Relaxed crystal structures

CuBeF4 (Pnma), relaxed in r2SCAN+rVV10:
{"group": "Pnma", "cell": {"a": 8.613, "b": 6.533, "c": 4.648}, "sites": [["Cu", "4a", 0, 0, 0], ["Be", "4c", 0.1798, 0.25, 0.4681], ["F", "4c", 0.1259, 0.25, 0.7823], ["F", "4c", 0.3626, 0.25, 0.4245], ["F", "8d", 0.1224, 0.0527, 0.3197]]}

CuBeF4 (P21/c), relaxed in r2SCAN+rVV10:
{"group": "P2_1/n", "cell": {"a": 4.606, "b": 8.696, "c": 6.703, "beta": 93.99}, "sites": [["Cu", "2a", 0, 0, 0], ["Cu", "2d", 0, 0, 0.5], ["Be", "4e", 0.4697, 0.1793, 0.2885], ["F", "4e", 0.7919, 0.1261, 0.2977], ["F", "4e", 0.4341, 0.359, 0.2819], ["F", "4e", 0.3232, 0.1172, 0.0909], ["F", "4e", 0.3273, 0.1258, 0.4773]]}

Cu2BeF6 (Pnma), relaxed in r2SCAN+rVV10:
{"group": "Pbnm", "cell": {"a": 4.558, "b": 9.141, "c": 9.501}, "sites": [["Cu", "8d", 0.9064, 0.1472, 0.0878], ["Be", "4c", 0.3913, 0.9654, 0.25], ["F", "4c", 0.7915, 0.5476, 0.25], ["F", "4c", 0.4353, 0.8018, 0.25], ["F", "8d", 0.2314, 1.0168, 0.1137], ["F", "8d", 0.9168, 0.7675, 0.0701]]}

Cu2BeF6 (Pnma), relaxed in PBEsol:
{"group": "Pbnm", "cell": {"a": 4.587, "b": 9.166, "c": 10.054}, "sites": [["Cu", "8d", 0.9104, 0.1556, 0.0937], ["Be", "4c", 0.39, 0.9774, 0.25], ["F", "4c", 0.7974, 0.5674, 0.25], ["F", "4c", 0.4524, 0.8149, 0.25], ["F", "8d", 0.2258, 0.0244, 0.1218], ["F", "8d", 0.9092, 0.7713, 0.0595]]}

Cu2BeF6 (P21/c), relaxed in r2SCAN+rVV10:
{"group": "P2_1/n", "cell": {"a": 9.673, "b": 4.682, "c": 8.801, "beta": 102.12}, "sites": [["Cu", "4e", 0.1302, 0.8867, 0.1258], ["Cu", "4e", 0.1539, 0.9133, 0.495], ["Be", "4e", 0.0561, 0.6051, 0.7676], ["F", "4e", 0.0186, 0.6946, 0.2539], ["F", "4e", 0.0093, 0.2232, 0.1111], ["F", "4e", -0.0167, 0.2215, 0.3959], ["F", "4e", 0.2498, 0.5595, 0.149], ["F", "4e", 0.2516, 0.5537, 0.4895], ["F", "4e", 0.2129, 0.5799, 0.8189]]}

LiCu2(BF4)F4 (P21/c), relaxed in r2SCAN+rVV10:
{"group": "P2_1/n", "cell": {"a": 4.563, "b": 17.792, "c": 6.356, "beta": 90.63}, "sites": [["Cu", "2a", 0, 0, 0], ["Cu", "2d", 0, 0, 0.5], ["Cu", "4e", 0.5437, 0.122, 0.7673], ["Li", "4e", 0.5111, 0.1116, 0.2573], ["B", "4e", 0.9714, 0.2198, 0.0352], ["F", "4e", 0.2619, 0.1971, 0.0408], ["F", "4e", 0.943, 0.2997, 0.0327], ["F", "4e", 0.8475, 0.1958, 0.8385], ["F", "4e", 0.8195, 0.1923, 0.2036], ["F", "4e", 0.6661, 0.0667, 1.0102], ["F", "4e", 0.6955, 0.0703, 0.4928], ["F", "4e", 0.1979, 0.0696, 0.7415], ["F", "4e", 0.1652, 0.0485, 0.2426]]}

LiCu3Be(BF4)F8 (P1), relaxed in r2SCAN+rVV10:
{"group": "P1", "cell": {"a": 4.529, "b": 6.812, "c": 6.494, "alpha": 76.64, "beta": 92.53, "gamma": 90.28}, "sites": [["Cu", "1a", 0.52, 0, 0.755], ["Cu", "1a", 0.016, 0.6801, 0.0976], ["Cu", "1a", 0.0018, 0.6857, 0.5693], ["Li", "1a", 0.4847, 1.0129, 0.2758], ["B", "1a", 0.9482, 0.264, 0.975], ["Be", "1a", 0.467, 0.4258, 0.4345], ["F", "1a", 0.2421, 0.2094, 0.9926], ["F", "1a", 0.9073, 0.4804, 0.9229], ["F", "1a", 0.8174, 0.2028, 0.7967], ["F", "1a", 0.8029, 0.1876, 0.157], ["F", "1a", 0.7939, 0.4966, 0.4192], ["F", "1a", 0.4177, 0.189, 0.4931], ["F", "1a", 0.3239, 0.498, 0.2098], ["F", "1a", 0.326, 0.5081, 0.6097], ["F", "1a", 0.1536, 0.8491, 0.2688], ["F", "1a", 0.1683, 0.8401, 0.7679], ["F", "1a", 0.664, 0.8358, 0.0124], ["F", "1a", 0.6757, 0.8524, 0.5262]]}

LiCu5Be(BF4)F12 (P1), relaxed in r2SCAN+rVV10:
{"group": "P1", "cell": {"a": 4.566, "b": 8.893, "c": 6.468, "alpha": 88.66, "beta": 94.7, "gamma": 81.19}, "sites": [["Cu", "1a", 0.02, 0, 0], ["Cu", "1a", 0.1439, 0.5016, 0.0237], ["Cu", "1a", 0.148, 0.4954, 0.5428], ["Cu", "1a", 0.5782, 0.7657, 0.7556], ["Cu", "1a", 0.5808, 0.7459, 0.2668], ["Li", "1a", 1.0276, -0.0137, 0.4858], ["B", "1a", 0.4413, 0.19, 0.2588], ["Be", "1a", 0.7389, 0.3092, 0.7713], ["F", "1a", 0.7455, 0.1381, 0.2752], ["F", "1a", 0.3912, 0.3537, 0.246], ["F", "1a", 0.3171, 0.1416, 0.0676], ["F", "1a", 0.3087, 0.1432, 0.4261], ["F", "1a", 0.3968, 0.3724, 0.761], ["F", "1a", 0.805, 0.1327, 0.7845], ["F", "1a", 0.8718, 0.3672, 0.9777], ["F", "1a", 0.8608, 0.3656, 0.5733], ["F", "1a", 0.9383, 0.6272, 0.7927], ["F", "1a", 0.939, 0.5927, 0.2951], ["F", "1a", 0.4295, 0.6308, 0.0495], ["F", "1a", 0.4212, 0.6337, 0.5432], ["F", "1a", 0.207, 0.8862, 0.2365], ["F", "1a", 0.2282, 0.9029, 0.7372], ["F", "1a", 0.7211, 0.8715, 0.9931], ["F", "1a", 0.7306, 0.8586, 0.4774]]}

LiCu5Be(BF4)F12 (P-1), relaxed in r2SCAN+rVV10:
{"group": "P-1", "cell": {"a": 4.564, "b": 17.799, "c": 6.469, "alpha": 89.34, "beta": 94.79, "gamma": 80.45}, "sites": [["Li", "1a", 0, 0, 0], ["Li", "1b", 0, 0, 0.5], ["Cu", "1c", 0, 0.5, 0], ["Cu", "1g", 0, 0.5, 0.5], ["Cu", "2i", 0.1632, 0.2417, 0.0097], ["Cu", "2i", 0.1658, 0.2424, 0.5264], ["Cu", "2i", 0.5836, 0.3727, 0.7591], ["Cu", "2i", 0.5893, 0.3687, 0.2597], ["B", "2i", 0.4326, 0.0869, 0.2481], ["Be", "2i", 0.7595, 0.1476, 0.7467], ["F", "2i", 0.7384, 0.061, 0.2634], ["F", "2i", 0.3872, 0.1712, 0.2345], ["F", "2i", 0.3018, 0.0628, 0.0668], ["F", "2i", 0.3072, 0.0683, 0.4237], ["F", "2i", 0.4101, 0.1804, 0.7406], ["F", "2i", 0.8412, 0.0623, 0.7471], ["F", "2i", 0.8788, 0.1794, 0.9567], ["F", "2i", 0.8659, 0.1829, 0.5506], ["F", "2i", 0.9573, 0.3082, 0.7872], ["F", "2i", 0.952, 0.2964, 0.2873], ["F", "2i", 0.441, 0.3089, 0.043], ["F", "2i", 0.4352, 0.3137, 0.5369], ["F", "2i", 0.2294, 0.4414, 0.2288], ["F", "2i", 0.2235, 0.4432, 0.7314], ["F", "2i", 0.7286, 0.4296, 0.985], ["F", "2i", 0.738, 0.4276, 0.479]]}

LiCu5Be(BF4)F12 (P-1), relaxed in r2SCAN+rVV10:
{"group": "P-1", "cell": {"a": 4.549, "b": 17.55, "c": 6.58, "alpha": 90.96, "beta": 94.89, "gamma": 88.61}, "sites": [["Li", "1a", 0, 0, 0], ["Li", "1b", 0, 0, 0.5], ["Cu", "1e", 0.5, 0.5, 0], ["Cu", "1h", 0.5, 0.5, 0.5], ["Cu", "2i", 0.532, 0.245, 0.5021], ["Cu", "2i", 0.5241, 0.2434, 0.983], ["Cu", "2i", 0.0091, 0.37, 0.2431], ["Cu", "2i", 0.0098, 0.3738, 0.7457], ["B", "2i", 0.4562, 0.0888, 0.2792], ["Be", "2i", 0.9989, 0.1473, 0.7688], ["F", "2i", 0.7539, 0.0717, 0.2869], ["F", "2i", 0.4092, 0.1728, 0.2759], ["F", "2i", 0.3166, 0.0627, 0.098], ["F", "2i", 0.3321, 0.0642, 0.4491], ["F", "2i", 0.3238, 0.1806, 0.7771], ["F", "2i", 0.9704, 0.0619, 0.7569], ["F", "2i", 0.8556, 0.1819, 0.5652], ["F", "2i", 0.8621, 0.1803, 0.9632], ["F", "2i", 0.679, 0.3103, 0.7224], ["F", "2i", 0.699, 0.2988, 0.2152], ["F", "2i", 0.1984, 0.3099, 0.4599], ["F", "2i", 0.1997, 0.3147, 0.9672], ["F", "2i", 0.8193, 0.4288, 0.0233], ["F", "2i", 0.8249, 0.4296, 0.5186], ["F", "2i", 0.32, 0.4438, 0.7712], ["F", "2i", 0.3164, 0.4421, 0.2743]]}
